Relaxed structures from a DFT study of these cases:
- a 2-atom Fe cluster on Ru(0001)
- a single Fe adatom on Ru(0001)
- a 3-atom Fe cluster on Ru(0001)
- a 4-atom Fe cluster on Ru(0001)
- a 5-atom Fe cluster on Ru(0001)
- a 6-atom Fe cluster on Ru(0001)

They can include metastable forms and reference structures, such as a clean host or a free molecule. Learned potentials proposed many of the starting structures, and made any amorphous part.

A slab (FeRu64, net moment 3.8 μB), relaxed in r2SCAN+rVV10 with the first 32 atoms held:
65
Lattice="10.7864 0 0 5.3932 9.3413 0 0 0 24.9" pbc="T T F"
Ru 0 0 2
Ru 2.697 0 2
Ru 5.393 0 2
Ru 8.09 0 2
Ru 1.348 2.335 2
Ru 4.045 2.335 2
Ru 6.742 2.335 2
Ru 9.438 2.335 2
Ru 2.697 4.671 2
Ru 5.393 4.671 2
Ru 8.09 4.671 2
Ru 10.786 4.671 2
Ru 4.045 7.006 2
Ru 6.742 7.006 2
Ru 9.438 7.006 2
Ru 12.135 7.006 2
Ru 2.697 1.557 4.127
Ru 5.393 1.557 4.127
Ru 8.09 1.557 4.127
Ru 10.786 1.557 4.127
Ru 4.045 3.892 4.127
Ru 6.742 3.892 4.127
Ru 9.438 3.892 4.127
Ru 12.135 3.892 4.127
Ru 5.393 6.228 4.127
Ru 8.09 6.228 4.127
Ru 10.786 6.228 4.127
Ru 13.483 6.228 4.127
Ru 6.742 8.563 4.127
Ru 9.438 8.563 4.127
Ru 12.135 8.563 4.127
Ru 14.831 8.563 4.127
Ru 2.699 0.002 6.248
Ru 5.395 0.001 6.247
Ru 8.092 0.002 6.248
Ru 1.347 2.332 6.239
Ru 4.047 2.337 6.248
Ru 6.744 2.337 6.247
Ru 9.443 2.332 6.24
Ru 2.701 4.678 6.239
Ru 5.395 4.672 6.247
Ru 8.089 4.677 6.24
Ru 9.434 7.007 6.24
Ru 12.143 7.007 6.24
Ru 10.788 4.672 6.254
Ru 4.051 7.01 6.259
Ru 6.739 7.01 6.259
Ru 5.395 9.338 6.259
Ru 2.693 1.567 8.307
Ru 5.395 1.558 8.3
Ru 8.096 1.566 8.307
Ru 10.788 1.557 8.317
Ru 4.037 3.894 8.307
Ru 6.753 3.893 8.307
Ru 9.374 3.855 8.336
Ru 12.202 3.856 8.336
Ru 5.395 6.223 8.309
Ru 8.091 6.229 8.317
Ru 13.485 6.229 8.317
Ru 10.788 6.305 8.337
Ru 6.748 8.567 8.31
Ru 9.445 8.555 8.307
Ru 12.132 8.556 8.307
Ru 14.828 8.567 8.309
Fe 10.788 4.672 10.122

A slab (FeRu64, net moment 3.2 μB), relaxed in RPBE with the first 32 atoms held:
65
Lattice="10.9376 0 0 5.4688 9.4723 0 0 0 25.2491" pbc="T T F"
Ru 0 0 2.028
Ru 2.735 0 2.028
Ru 5.469 0 2.028
Ru 8.203 0 2.028
Ru 1.367 2.368 2.028
Ru 4.102 2.368 2.028
Ru 6.837 2.368 2.028
Ru 9.57 2.368 2.028
Ru 2.735 4.737 2.028
Ru 5.469 4.737 2.028
Ru 8.203 4.737 2.028
Ru 10.937 4.737 2.028
Ru 4.102 7.104 2.028
Ru 6.836 7.104 2.028
Ru 9.57 7.104 2.028
Ru 12.305 7.104 2.028
Ru 2.735 1.579 4.185
Ru 5.469 1.579 4.185
Ru 8.203 1.579 4.185
Ru 10.937 1.579 4.185
Ru 4.102 3.947 4.185
Ru 6.836 3.947 4.185
Ru 9.57 3.947 4.185
Ru 12.305 3.947 4.185
Ru 5.469 6.315 4.185
Ru 8.203 6.315 4.185
Ru 10.937 6.315 4.185
Ru 13.672 6.315 4.185
Ru 6.837 8.683 4.185
Ru 9.57 8.683 4.185
Ru 12.305 8.683 4.185
Ru 15.039 8.683 4.185
Ru 2.734 0 6.334
Ru 5.469 0 6.333
Ru 8.203 0 6.334
Ru 1.364 2.364 6.326
Ru 4.101 2.368 6.333
Ru 6.836 2.368 6.333
Ru 9.573 2.364 6.327
Ru 5.469 4.736 6.334
Ru 8.201 4.741 6.326
Ru 10.937 4.736 6.338
Ru 13.674 4.741 6.326
Ru 4.106 7.107 6.346
Ru 6.831 7.107 6.346
Ru 9.565 7.103 6.327
Ru 12.31 7.103 6.326
Ru 5.469 9.467 6.346
Ru 2.728 1.59 8.419
Ru 5.469 1.579 8.412
Ru 8.209 1.59 8.419
Ru 10.938 1.576 8.43
Ru 4.089 3.946 8.419
Ru 6.848 3.946 8.419
Ru 5.469 6.308 8.422
Ru 8.2 6.316 8.43
Ru 13.674 6.316 8.43
Ru 6.842 8.687 8.422
Ru 9.577 8.672 8.419
Ru 12.298 8.672 8.419
Ru 15.033 8.687 8.422
Ru 9.496 3.904 8.457
Ru 12.379 3.904 8.457
Ru 10.938 6.4 8.457
Fe 10.938 4.735 10.231

A slab (Fe2Ru64, net moment 7.2 μB), relaxed in r2SCAN+rVV10 with the first 32 atoms held:
66
Lattice="10.7864 0 0 5.3932 9.3413 0 0 0 24.9" pbc="T T F"
Ru 0 0 2
Ru 2.697 0 2
Ru 5.393 0 2
Ru 8.09 0 2
Ru 1.348 2.335 2
Ru 4.045 2.335 2
Ru 6.742 2.335 2
Ru 9.438 2.335 2
Ru 2.697 4.671 2
Ru 5.393 4.671 2
Ru 8.09 4.671 2
Ru 10.786 4.671 2
Ru 4.045 7.006 2
Ru 6.742 7.006 2
Ru 9.438 7.006 2
Ru 12.135 7.006 2
Ru 2.697 1.557 4.127
Ru 5.393 1.557 4.127
Ru 8.09 1.557 4.127
Ru 10.786 1.557 4.127
Ru 4.045 3.892 4.127
Ru 6.742 3.892 4.127
Ru 9.438 3.892 4.127
Ru 12.135 3.892 4.127
Ru 5.393 6.228 4.127
Ru 8.09 6.228 4.127
Ru 10.786 6.228 4.127
Ru 13.483 6.228 4.127
Ru 6.742 8.563 4.127
Ru 9.438 8.563 4.127
Ru 12.135 8.563 4.127
Ru 14.831 8.563 4.127
Ru 5.395 0 6.231
Ru 8.09 0 6.246
Ru 10.785 0.005 6.24
Ru 4.05 2.336 6.242
Ru 12.128 2.34 6.235
Ru 5.4 4.669 6.24
Ru 13.479 4.671 6.24
Ru 6.747 7.003 6.24
Ru 12.136 7.008 6.246
Ru 14.831 7.008 6.246
Ru 8.094 9.339 6.241
Ru 6.746 2.342 6.253
Ru 9.438 2.338 6.257
Ru 8.095 4.669 6.263
Ru 10.785 4.672 6.257
Ru 9.435 7 6.252
Ru 5.458 1.525 8.343
Ru 8.084 1.551 8.308
Ru 10.787 1.556 8.314
Ru 6.742 3.895 8.319
Ru 9.443 3.891 8.308
Ru 12.137 3.892 8.314
Ru 4.049 3.967 8.325
Ru 5.398 6.226 8.303
Ru 8.088 6.227 8.319
Ru 10.79 6.237 8.308
Ru 13.488 6.218 8.303
Ru 6.681 8.525 8.325
Ru 9.499 8.523 8.342
Ru 12.124 8.57 8.31
Ru 14.842 8.564 8.303
Ru 2.644 1.588 8.365
Fe 4.063 2.341 10.17
Fe 8.101 9.331 10.17

A slab (Fe2Ru64), relaxed in RPBE with the first 32 atoms held:
66
Lattice="10.9376 0 0 5.4688 9.4723 0 0 0 25.2491" pbc="T T F"
Ru 0 0 2.028
Ru 2.735 0 2.028
Ru 5.469 0 2.028
Ru 8.203 0 2.028
Ru 1.367 2.368 2.028
Ru 4.102 2.368 2.028
Ru 6.837 2.368 2.028
Ru 9.57 2.368 2.028
Ru 2.735 4.737 2.028
Ru 5.469 4.737 2.028
Ru 8.203 4.737 2.028
Ru 10.937 4.737 2.028
Ru 4.102 7.104 2.028
Ru 6.836 7.104 2.028
Ru 9.57 7.104 2.028
Ru 12.305 7.104 2.028
Ru 2.735 1.579 4.185
Ru 5.469 1.579 4.185
Ru 8.203 1.579 4.185
Ru 10.937 1.579 4.185
Ru 4.102 3.947 4.185
Ru 6.836 3.947 4.185
Ru 9.57 3.947 4.185
Ru 12.305 3.947 4.185
Ru 5.469 6.315 4.185
Ru 8.203 6.315 4.185
Ru 10.937 6.315 4.185
Ru 13.672 6.315 4.185
Ru 6.837 8.683 4.185
Ru 9.57 8.683 4.185
Ru 12.305 8.683 4.185
Ru 15.039 8.683 4.185
Ru 5.47 0 6.315
Ru 8.203 -0.001 6.332
Ru 10.935 0.005 6.324
Ru 4.103 2.369 6.328
Ru 6.84 2.375 6.337
Ru 9.569 2.37 6.343
Ru 12.301 2.37 6.323
Ru 5.473 4.732 6.328
Ru 10.935 4.737 6.343
Ru 13.667 4.736 6.324
Ru 6.842 7.103 6.328
Ru 9.566 7.098 6.337
Ru 12.306 7.105 6.332
Ru 15.037 7.105 6.332
Ru 8.204 9.471 6.328
Ru 8.207 4.734 6.351
Ru 8.196 1.571 8.418
Ru 10.936 1.579 8.425
Ru 6.831 3.949 8.432
Ru 9.578 3.943 8.421
Ru 12.304 3.948 8.425
Ru 4.102 4.015 8.448
Ru 5.47 6.314 8.414
Ru 8.199 6.318 8.432
Ru 10.941 6.325 8.418
Ru 13.679 6.302 8.414
Ru 6.777 8.648 8.448
Ru 12.294 8.689 8.421
Ru 15.053 8.684 8.414
Ru 5.544 1.545 8.462
Ru 2.678 1.611 8.492
Ru 9.637 8.635 8.462
Fe 4.147 2.366 10.28
Fe 8.228 9.434 10.28

A slab (Fe3Ru64, net moment 10.3 μB), relaxed in r2SCAN+rVV10 with the first 32 atoms held:
67
Lattice="10.7864 0 0 5.3932 9.3413 0 0 0 24.9" pbc="T T F"
Ru 0 0 2
Ru 2.697 0 2
Ru 5.393 0 2
Ru 8.09 0 2
Ru 1.348 2.335 2
Ru 4.045 2.335 2
Ru 6.742 2.335 2
Ru 9.438 2.335 2
Ru 2.697 4.671 2
Ru 5.393 4.671 2
Ru 8.09 4.671 2
Ru 10.786 4.671 2
Ru 4.045 7.006 2
Ru 6.742 7.006 2
Ru 9.438 7.006 2
Ru 12.135 7.006 2
Ru 2.697 1.557 4.127
Ru 5.393 1.557 4.127
Ru 8.09 1.557 4.127
Ru 10.786 1.557 4.127
Ru 4.045 3.892 4.127
Ru 6.742 3.892 4.127
Ru 9.438 3.892 4.127
Ru 12.135 3.892 4.127
Ru 5.393 6.228 4.127
Ru 8.09 6.228 4.127
Ru 10.786 6.228 4.127
Ru 13.483 6.228 4.127
Ru 6.742 8.563 4.127
Ru 9.438 8.563 4.127
Ru 12.135 8.563 4.127
Ru 14.831 8.563 4.127
Ru 2.696 0.005 6.238
Ru 5.394 0.005 6.238
Ru 1.356 2.34 6.248
Ru 6.733 2.34 6.248
Ru 9.438 2.338 6.236
Ru 8.086 4.668 6.238
Ru 10.79 4.668 6.238
Ru 4.045 6.997 6.248
Ru 6.737 7.004 6.238
Ru 9.438 7.006 6.244
Ru 12.139 7.004 6.238
Ru 5.395 9.34 6.236
Ru 13.481 9.34 6.236
Ru 4.045 2.338 6.26
Ru 2.699 4.669 6.26
Ru 5.39 4.669 6.26
Ru 2.698 1.553 8.314
Ru 5.392 1.553 8.314
Ru 4.045 3.892 8.305
Ru 6.744 3.896 8.314
Ru 12.132 3.896 8.314
Ru 9.438 3.964 8.33
Ru 5.397 6.228 8.314
Ru 8.086 6.226 8.301
Ru 10.791 6.225 8.301
Ru 13.478 6.228 8.314
Ru 6.804 8.527 8.33
Ru 12.073 8.527 8.33
Ru 9.438 8.568 8.301
Ru 8.03 1.592 8.368
Ru 10.846 1.591 8.368
Ru 14.832 8.494 8.368
Fe 9.44 2.372 10.195
Fe 5.426 9.325 10.195
Fe 13.453 9.324 10.194

A slab (Fe3Ru64, net moment 10.2 μB), relaxed in r2SCAN+rVV10 with the first 32 atoms held:
67
Lattice="10.7864 0 0 5.3932 9.3413 0 0 0 24.9" pbc="T T F"
Ru 0 0 2
Ru 2.697 0 2
Ru 5.393 0 2
Ru 8.09 0 2
Ru 1.348 2.335 2
Ru 4.045 2.335 2
Ru 6.742 2.335 2
Ru 9.438 2.335 2
Ru 2.697 4.671 2
Ru 5.393 4.671 2
Ru 8.09 4.671 2
Ru 10.786 4.671 2
Ru 4.045 7.006 2
Ru 6.742 7.006 2
Ru 9.438 7.006 2
Ru 12.135 7.006 2
Ru 2.697 1.557 4.127
Ru 5.393 1.557 4.127
Ru 8.09 1.557 4.127
Ru 10.786 1.557 4.127
Ru 4.045 3.892 4.127
Ru 6.742 3.892 4.127
Ru 9.438 3.892 4.127
Ru 12.135 3.892 4.127
Ru 5.393 6.228 4.127
Ru 8.09 6.228 4.127
Ru 10.786 6.228 4.127
Ru 13.483 6.228 4.127
Ru 6.742 8.563 4.127
Ru 9.438 8.563 4.127
Ru 12.135 8.563 4.127
Ru 14.831 8.563 4.127
Ru 2.71 0.008 6.234
Ru 10.777 0.007 6.232
Ru 1.349 2.335 6.238
Ru 2.697 4.672 6.247
Ru 10.788 4.672 6.247
Ru 4.046 7.007 6.237
Ru 6.742 6.993 6.233
Ru 9.438 7.007 6.238
Ru 12.136 7.006 6.248
Ru 5.395 0.008 6.251
Ru 8.092 0.008 6.25
Ru 4.053 2.333 6.251
Ru 6.742 2.336 6.262
Ru 9.434 2.332 6.251
Ru 5.401 4.668 6.25
Ru 8.085 4.668 6.251
Ru 2.701 1.621 8.341
Ru 5.395 1.558 8.318
Ru 8.09 1.557 8.318
Ru 10.783 1.619 8.339
Ru 4.043 3.894 8.305
Ru 6.742 3.892 8.318
Ru 9.442 3.894 8.307
Ru 12.135 3.876 8.309
Ru 5.341 6.193 8.341
Ru 8.143 6.195 8.34
Ru 10.772 6.236 8.308
Ru 13.498 6.236 8.309
Ru 9.496 8.534 8.34
Ru 14.777 8.536 8.339
Ru 6.741 8.563 8.324
Ru 12.136 8.561 8.306
Fe 6.742 7.051 10.227
Fe 5.436 9.316 10.227
Fe 8.05 9.314 10.227

A slab (Fe3Ru64, net moment 3.2 μB), relaxed in RPBE with the first 32 atoms held:
67
Lattice="10.9376 0 0 5.4688 9.4723 0 0 0 25.2491" pbc="T T F"
Ru 0 0 2.028
Ru 2.735 0 2.028
Ru 5.469 0 2.028
Ru 8.203 0 2.028
Ru 1.367 2.368 2.028
Ru 4.102 2.368 2.028
Ru 6.837 2.368 2.028
Ru 9.57 2.368 2.028
Ru 2.735 4.737 2.028
Ru 5.469 4.737 2.028
Ru 8.203 4.737 2.028
Ru 10.937 4.737 2.028
Ru 4.102 7.104 2.028
Ru 6.836 7.104 2.028
Ru 9.57 7.104 2.028
Ru 12.305 7.104 2.028
Ru 2.735 1.579 4.185
Ru 5.469 1.579 4.185
Ru 8.203 1.579 4.185
Ru 10.937 1.579 4.185
Ru 4.102 3.947 4.185
Ru 6.836 3.947 4.185
Ru 9.57 3.947 4.185
Ru 12.305 3.947 4.185
Ru 5.469 6.315 4.185
Ru 8.203 6.315 4.185
Ru 10.937 6.315 4.185
Ru 13.672 6.315 4.185
Ru 6.837 8.683 4.185
Ru 9.57 8.683 4.185
Ru 12.305 8.683 4.185
Ru 15.039 8.683 4.185
Ru 2.731 0.002 6.33
Ru 5.471 0.005 6.326
Ru 1.377 2.374 6.332
Ru 4.101 2.372 6.348
Ru 6.83 2.372 6.331
Ru 9.569 2.374 6.319
Ru 2.737 4.734 6.348
Ru 5.465 4.734 6.347
Ru 8.201 4.733 6.325
Ru 10.938 4.732 6.33
Ru 4.102 7.097 6.331
Ru 6.832 7.104 6.326
Ru 9.57 7.104 6.331
Ru 12.31 7.104 6.326
Ru 5.473 9.468 6.319
Ru 13.668 9.47 6.322
Ru 2.734 1.572 8.426
Ru 5.468 1.573 8.426
Ru 4.104 3.948 8.419
Ru 6.836 3.951 8.423
Ru 12.299 3.95 8.426
Ru 5.472 6.313 8.423
Ru 8.198 6.312 8.412
Ru 10.941 6.315 8.414
Ru 13.666 6.318 8.426
Ru 9.572 8.685 8.414
Ru 8.142 1.62 8.489
Ru 11.004 1.617 8.481
Ru 9.571 4.009 8.452
Ru 15.044 8.61 8.489
Ru 6.89 8.653 8.452
Ru 12.256 8.655 8.453
Fe 8.213 0.006 10.315
Fe 10.932 0.025 10.33
Fe 9.589 2.351 10.331

A slab (Fe4Ru64, net moment 13.6 μB), relaxed in r2SCAN+rVV10 with the first 32 atoms held:
68
Lattice="10.7864 0 0 5.3932 9.3413 0 0 0 24.9" pbc="T T F"
Ru 0 0 2
Ru 2.697 0 2
Ru 5.393 0 2
Ru 8.09 0 2
Ru 1.348 2.335 2
Ru 4.045 2.335 2
Ru 6.742 2.335 2
Ru 9.438 2.335 2
Ru 2.697 4.671 2
Ru 5.393 4.671 2
Ru 8.09 4.671 2
Ru 10.786 4.671 2
Ru 4.045 7.006 2
Ru 6.742 7.006 2
Ru 9.438 7.006 2
Ru 12.135 7.006 2
Ru 2.697 1.557 4.127
Ru 5.393 1.557 4.127
Ru 8.09 1.557 4.127
Ru 10.786 1.557 4.127
Ru 4.045 3.892 4.127
Ru 6.742 3.892 4.127
Ru 9.438 3.892 4.127
Ru 12.135 3.892 4.127
Ru 5.393 6.228 4.127
Ru 8.09 6.228 4.127
Ru 10.786 6.228 4.127
Ru 13.483 6.228 4.127
Ru 6.742 8.563 4.127
Ru 9.438 8.563 4.127
Ru 12.135 8.563 4.127
Ru 14.831 8.563 4.127
Ru 4.042 2.329 6.247
Ru 6.737 2.331 6.238
Ru 9.439 2.335 6.247
Ru 2.693 4.658 6.227
Ru 5.395 4.669 6.244
Ru 8.091 4.676 6.238
Ru 10.791 4.67 6.236
Ru 4.054 7.015 6.228
Ru 6.746 7.012 6.246
Ru 12.119 7.015 6.243
Ru 13.486 9.338 6.236
Ru 2.695 0.001 6.26
Ru 1.354 2.334 6.25
Ru 9.438 7.015 6.255
Ru 5.397 9.337 6.25
Ru 10.779 9.337 6.255
Ru 8.079 1.547 8.306
Ru 2.694 1.558 8.316
Ru 5.398 1.555 8.314
Ru 10.786 1.558 8.305
Ru 6.809 3.853 8.325
Ru 9.441 3.907 8.306
Ru 12.087 3.863 8.348
Ru 8.093 6.224 8.314
Ru 10.731 6.196 8.339
Ru 13.47 6.235 8.322
Ru 6.74 8.564 8.316
Ru 9.433 8.566 8.315
Ru 12.134 8.627 8.339
Ru 14.832 8.618 8.348
Ru 4.035 3.829 8.367
Ru 5.443 6.268 8.367
Fe 5.425 4.653 10.181
Fe 12.165 6.989 10.233
Fe 13.452 4.732 10.258
Fe 14.763 7.002 10.258

A slab (Fe4Ru64, net moment 12.5 μB), relaxed in r2SCAN+rVV10 with the first 32 atoms held:
68
Lattice="10.7864 0 0 5.3932 9.3413 0 0 0 24.9" pbc="T T F"
Ru 0 0 2
Ru 2.697 0 2
Ru 5.393 0 2
Ru 8.09 0 2
Ru 1.348 2.335 2
Ru 4.045 2.335 2
Ru 6.742 2.335 2
Ru 9.438 2.335 2
Ru 2.697 4.671 2
Ru 5.393 4.671 2
Ru 8.09 4.671 2
Ru 10.786 4.671 2
Ru 4.045 7.006 2
Ru 6.742 7.006 2
Ru 9.438 7.006 2
Ru 12.135 7.006 2
Ru 2.697 1.557 4.127
Ru 5.393 1.557 4.127
Ru 8.09 1.557 4.127
Ru 10.786 1.557 4.127
Ru 4.045 3.892 4.127
Ru 6.742 3.892 4.127
Ru 9.438 3.892 4.127
Ru 12.135 3.892 4.127
Ru 5.393 6.228 4.127
Ru 8.09 6.228 4.127
Ru 10.786 6.228 4.127
Ru 13.483 6.228 4.127
Ru 6.742 8.563 4.127
Ru 9.438 8.563 4.127
Ru 12.135 8.563 4.127
Ru 14.831 8.563 4.127
Ru 2.691 0.001 6.241
Ru 5.394 0.001 6.249
Ru 8.096 0.001 6.241
Ru 1.355 2.333 6.242
Ru 4.043 2.341 6.242
Ru 6.745 2.34 6.241
Ru 9.433 2.332 6.238
Ru 2.707 4.677 6.246
Ru 8.081 4.677 6.245
Ru 10.788 4.677 6.242
Ru 9.436 7.001 6.241
Ru 12.139 7.002 6.242
Ru 5.394 9.331 6.245
Ru 5.394 4.676 6.258
Ru 4.05 7.004 6.259
Ru 6.738 7.004 6.259
Ru 2.743 1.532 8.334
Ru 8.052 1.535 8.337
Ru 10.782 1.503 8.347
Ru 5.394 1.562 8.305
Ru 4.043 3.887 8.316
Ru 6.745 3.887 8.315
Ru 9.389 3.916 8.347
Ru 5.394 6.228 8.311
Ru 8.098 6.228 8.316
Ru 13.477 6.228 8.316
Ru 10.788 6.28 8.334
Ru 6.746 8.569 8.316
Ru 9.434 8.561 8.305
Ru 12.139 8.561 8.304
Ru 14.828 8.569 8.315
Ru 12.182 3.92 8.354
Fe 12.088 2.341 10.27
Fe 9.467 2.354 10.278
Fe 10.767 4.627 10.271
Fe 10.877 3.166 12.098

A slab (Fe4Ru64, net moment 6 μB), relaxed in RPBE with the first 32 atoms held:
68
Lattice="10.9376 0 0 5.4688 9.4723 0 0 0 25.2491" pbc="T T F"
Ru 0 0 2.028
Ru 2.735 0 2.028
Ru 5.469 0 2.028
Ru 8.203 0 2.028
Ru 1.367 2.368 2.028
Ru 4.102 2.368 2.028
Ru 6.837 2.368 2.028
Ru 9.57 2.368 2.028
Ru 2.735 4.737 2.028
Ru 5.469 4.737 2.028
Ru 8.203 4.737 2.028
Ru 10.937 4.737 2.028
Ru 4.102 7.104 2.028
Ru 6.836 7.104 2.028
Ru 9.57 7.104 2.028
Ru 12.305 7.104 2.028
Ru 2.735 1.579 4.185
Ru 5.469 1.579 4.185
Ru 8.203 1.579 4.185
Ru 10.937 1.579 4.185
Ru 4.102 3.947 4.185
Ru 6.836 3.947 4.185
Ru 9.57 3.947 4.185
Ru 12.305 3.947 4.185
Ru 5.469 6.315 4.185
Ru 8.203 6.315 4.185
Ru 10.937 6.315 4.185
Ru 13.672 6.315 4.185
Ru 6.837 8.683 4.185
Ru 9.57 8.683 4.185
Ru 12.305 8.683 4.185
Ru 15.039 8.683 4.185
Ru 2.733 0.001 6.348
Ru 1.374 2.368 6.337
Ru 4.098 2.363 6.331
Ru 6.831 2.367 6.326
Ru 9.571 2.368 6.333
Ru 2.73 4.72 6.31
Ru 5.474 4.734 6.328
Ru 8.201 4.741 6.326
Ru 10.944 4.734 6.326
Ru 4.113 7.116 6.31
Ru 6.839 7.11 6.331
Ru 9.573 7.113 6.342
Ru 12.287 7.114 6.327
Ru 5.472 9.467 6.337
Ru 10.932 9.465 6.342
Ru 13.677 9.468 6.326
Ru 2.732 1.577 8.425
Ru 5.474 1.575 8.426
Ru 8.192 1.573 8.417
Ru 10.937 1.579 8.416
Ru 9.57 3.96 8.417
Ru 8.209 6.312 8.426
Ru 13.66 6.322 8.424
Ru 6.836 8.686 8.425
Ru 9.564 8.687 8.429
Ru 4.089 3.881 8.49
Ru 6.885 3.919 8.451
Ru 12.263 3.922 8.464
Ru 10.888 6.284 8.458
Ru 5.519 6.359 8.49
Ru 12.307 8.741 8.458
Ru 15.04 8.732 8.464
Fe 5.454 4.745 10.313
Fe 13.68 4.836 10.395
Fe 14.957 7.048 10.395
Fe 12.339 7.085 10.359

A slab (Fe4Ru64, net moment 11 μB), relaxed in RPBE with the first 32 atoms held:
68
Lattice="10.9376 0 0 5.4688 9.4723 0 0 0 25.2491" pbc="T T F"
Ru 0 0 2.028
Ru 2.735 0 2.028
Ru 5.469 0 2.028
Ru 8.203 0 2.028
Ru 1.367 2.368 2.028
Ru 4.102 2.368 2.028
Ru 6.837 2.368 2.028
Ru 9.57 2.368 2.028
Ru 2.735 4.737 2.028
Ru 5.469 4.737 2.028
Ru 8.203 4.737 2.028
Ru 10.937 4.737 2.028
Ru 4.102 7.104 2.028
Ru 6.836 7.104 2.028
Ru 9.57 7.104 2.028
Ru 12.305 7.104 2.028
Ru 2.735 1.579 4.185
Ru 5.469 1.579 4.185
Ru 8.203 1.579 4.185
Ru 10.937 1.579 4.185
Ru 4.102 3.947 4.185
Ru 6.836 3.947 4.185
Ru 9.57 3.947 4.185
Ru 12.305 3.947 4.185
Ru 5.469 6.315 4.185
Ru 8.203 6.315 4.185
Ru 10.937 6.315 4.185
Ru 13.672 6.315 4.185
Ru 6.837 8.683 4.185
Ru 9.57 8.683 4.185
Ru 12.305 8.683 4.185
Ru 15.039 8.683 4.185
Ru 2.729 0.001 6.327
Ru 5.469 0 6.334
Ru 8.209 0.001 6.327
Ru 1.372 2.365 6.327
Ru 4.098 2.373 6.327
Ru 6.839 2.372 6.326
Ru 9.565 2.365 6.326
Ru 2.744 4.742 6.334
Ru 5.469 4.74 6.345
Ru 8.194 4.742 6.334
Ru 10.938 4.742 6.327
Ru 4.105 7.102 6.346
Ru 6.833 7.103 6.346
Ru 9.568 7.099 6.327
Ru 12.307 7.099 6.327
Ru 5.469 9.461 6.334
Ru 2.772 1.557 8.444
Ru 5.468 1.581 8.413
Ru 8.168 1.559 8.443
Ru 4.099 3.94 8.426
Ru 6.838 3.939 8.426
Ru 5.469 6.315 8.423
Ru 8.211 6.317 8.426
Ru 13.664 6.316 8.426
Ru 10.938 6.358 8.444
Ru 6.841 8.689 8.426
Ru 9.568 8.682 8.413
Ru 12.306 8.681 8.413
Ru 15.034 8.689 8.426
Ru 10.936 1.523 8.471
Ru 9.521 3.974 8.471
Ru 12.353 3.975 8.471
Fe 9.619 2.397 10.421
Fe 12.251 2.396 10.419
Fe 10.935 4.676 10.419
Fe 10.941 3.159 12.19

A slab (Fe5Ru64, net moment 17 μB), relaxed in r2SCAN+rVV10 with the first 32 atoms held:
69
Lattice="10.7864 0 0 5.3932 9.3413 0 0 0 24.9" pbc="T T F"
Ru 0 0 2
Ru 2.697 0 2
Ru 5.393 0 2
Ru 8.09 0 2
Ru 1.348 2.335 2
Ru 4.045 2.335 2
Ru 6.742 2.335 2
Ru 9.438 2.335 2
Ru 2.697 4.671 2
Ru 5.393 4.671 2
Ru 8.09 4.671 2
Ru 10.786 4.671 2
Ru 4.045 7.006 2
Ru 6.742 7.006 2
Ru 9.438 7.006 2
Ru 12.135 7.006 2
Ru 2.697 1.557 4.127
Ru 5.393 1.557 4.127
Ru 8.09 1.557 4.127
Ru 10.786 1.557 4.127
Ru 4.045 3.892 4.127
Ru 6.742 3.892 4.127
Ru 9.438 3.892 4.127
Ru 12.135 3.892 4.127
Ru 5.393 6.228 4.127
Ru 8.09 6.228 4.127
Ru 10.786 6.228 4.127
Ru 13.483 6.228 4.127
Ru 6.742 8.563 4.127
Ru 9.438 8.563 4.127
Ru 12.135 8.563 4.127
Ru 14.831 8.563 4.127
Ru 0.001 0.003 6.246
Ru 2.696 0.007 6.239
Ru 5.398 0.003 6.233
Ru 1.351 2.34 6.244
Ru 6.726 2.341 6.234
Ru 9.446 2.34 6.223
Ru 8.093 4.67 6.246
Ru 10.792 4.671 6.244
Ru 6.731 7 6.23
Ru 9.444 7.002 6.239
Ru 13.48 9.325 6.234
Ru 4.046 2.343 6.253
Ru 2.695 4.67 6.258
Ru 5.386 4.669 6.253
Ru 12.142 7.003 6.253
Ru 14.826 7 6.253
Ru 5.343 1.528 8.346
Ru 8.076 1.549 8.322
Ru 2.699 1.553 8.313
Ru 4.042 3.893 8.315
Ru 12.132 3.891 8.311
Ru 5.393 6.228 8.321
Ru 10.784 6.232 8.313
Ru 13.482 6.224 8.315
Ru 8.085 6.301 8.324
Ru 6.803 8.523 8.324
Ru 12.085 8.534 8.346
Ru 9.443 8.566 8.302
Ru 10.829 1.599 8.37
Ru 6.686 3.917 8.369
Ru 9.496 3.908 8.37
Ru 14.824 8.503 8.369
Fe 0.026 0.012 10.189
Fe 8.113 4.688 10.189
Fe 8.047 0.029 10.263
Fe 6.744 2.284 10.263
Fe 9.319 2.266 10.315
